Relaxed point defects in Pd3Sn4 (C2/m)

Each is one defect in a periodic cell, named by the atoms that it adds and removes. Nearby atoms may have rearranged, and its site needn't be the most stable one. Unless it was free, the lattice is the bulk crystal's, which may come from another functional.

One interstitial O atom (OPd30Sn40), relaxed in r2SCAN with the lattice free:
71
Lattice="-2.7957 0.001 10.7494 -4.9591 -10.5577 -5.3746 25.4745 21.088 0.0094" pbc="T T T"
Sn 11.607 4.251 -4.343
Sn 21.191 12.665 -3.955
Sn 14.599 6.397 -3.586
Pd 16.51 8.472 -3.619
O 20.138 13.302 -2.319
Pd 4.069 -2.116 -1.754
Sn 5.95 0.003 -1.735
Pd 10.391 4.226 -1.749
Sn 12.291 6.37 -1.747
Pd 16.747 10.543 -1.713
Pd 23.099 16.814 -1.733
Sn 18.413 12.694 -1.416
Sn 21.462 14.61 -1.104
Sn 2.493 -0.021 -1.023
Sn 8.878 2.102 -0.978
Sn 15.21 8.412 -0.984
Pd -0.025 -4.234 -0.009
Pd 6.423 2.109 0.003
Pd 12.737 8.435 0.029
Pd 19.052 14.873 0.157
Sn -2.49 -4.222 0.989
Sn 3.979 2.097 1.004
Sn 10.319 4.236 1.009
Sn 10.257 8.456 0.996
Sn 16.626 10.506 1.033
Pd -4.036 -6.353 1.699
Sn 0.428 -2.109 1.723
Pd 2.342 -0.008 1.737
Sn 6.821 4.229 1.738
Sn 13.172 6.287 1.734
Pd 8.708 6.326 1.752
Pd 15.069 8.392 1.774
Sn 13.177 10.538 1.753
Pd 15.065 12.651 1.75
Sn 19.56 12.651 1.756
Sn -1.826 -2.098 3.625
Pd 2.649 -2.09 3.633
Pd 2.755 2.098 3.596
Sn 4.549 4.225 3.637
Pd 15.372 10.535 3.632
Sn 17.252 12.654 3.582
Pd 21.772 16.868 3.592
Sn 4.581 -0.025 3.66
Pd 8.984 4.253 3.667
Sn 10.917 6.324 3.661
Sn 20.22 14.774 4.349
Sn 1.07 0.024 4.358
Sn 7.385 2.114 4.375
Sn 7.415 6.37 4.386
Sn 13.828 8.42 4.391
Pd 17.729 14.803 5.28
Pd -1.378 -4.212 5.362
Pd -1.402 -0.023 5.393
Pd 4.971 2.109 5.419
Pd 11.357 8.453 5.377
Sn 2.49 2.109 6.341
Sn -3.841 -4.197 6.35
Sn 8.881 8.45 6.376
Sn 15.288 10.58 6.401
Pd -5.366 -6.331 7.084
Sn -0.952 -2.121 7.116
Pd 0.936 0.014 7.122
Sn 5.401 4.228 7.118
Pd 7.261 6.364 7.136
Sn 11.8 10.558 7.114
Pd 13.732 12.684 7.155
Sn -3.246 -2.13 9.006
Pd 1.264 2.12 9.007
Sn 3.141 4.225 9.014
Sn 6.051 6.339 9.763
Pd -2.793 -0.013 10.712
